Relaxed crystal structures

Ag2CdSiSe3S (P1), relaxed in r2SCAN:
{"group": "P1", "cell": {"a": 6.016, "b": 5.908, "c": 6.979, "alpha": 65.16, "beta": 64.56, "gamma": 90.5}, "sites": [["Ag", "1a", 0, 0, 0], ["Ag", "1a", 0.7793, 0.1835, 0.4585], ["Cd", "1a", 0.2667, 0.7131, 0.4867], ["Si", "1a", 0.508, 0.4617, -0.0123], ["S", "1a", 0.2002, 0.1297, 0.2101], ["Se", "1a", 0.6308, 0.5693, 0.2126], ["Se", "1a", 0.3858, 0.8011, 0.7756], ["Se", "1a", 0.8398, 0.361, 0.7403]]}

Cu2InAlSe3S (P1), relaxed in r2SCAN:
{"group": "P1", "cell": {"a": 5.62, "b": 5.626, "c": 6.855, "alpha": 113.94, "beta": 113.94, "gamma": 90.16}, "sites": [["Cu", "1a", 0, 0, 0], ["Cu", "1a", 0.2374, 0.7029, 0.472], ["In", "1a", 0.7251, 0.2295, 0.4848], ["Al", "1a", 0.4758, 0.473, 0.9921], ["Se", "1a", 0.1289, 0.624, 0.7517], ["Se", "1a", 0.5946, 0.0918, 0.7514], ["Se", "1a", 0.8626, 0.8275, 0.2236], ["S", "1a", 0.3441, 0.3604, 0.2231]]}

Zn4Se3S (I-42m), relaxed in r2SCAN:
{"group": "I-42m", "cell": {"a": 5.597, "c": 11.188}, "sites": [["S", "2a", 0, 0, 0], ["Se", "2b", 0, 0, 0.5], ["Se", "4d", 0, 0.5, 0.25], ["Zn", "8i", 0.2417, 0.2417, 0.1218]]}

HfSe3 (P21/m), relaxed in r2SCAN:
{"group": "P2_1/m", "cell": {"a": 5.452, "b": 3.744, "c": 9.719, "beta": 97.63}, "sites": [["Hf", "2e", 0.2141, 0.25, 0.3476], ["Se", "2e", 0.0424, 0.25, 0.8194], ["Se", "2e", 0.611, 0.25, 0.8209], ["Se", "2e", 0.7377, 0.25, 0.4486]]}
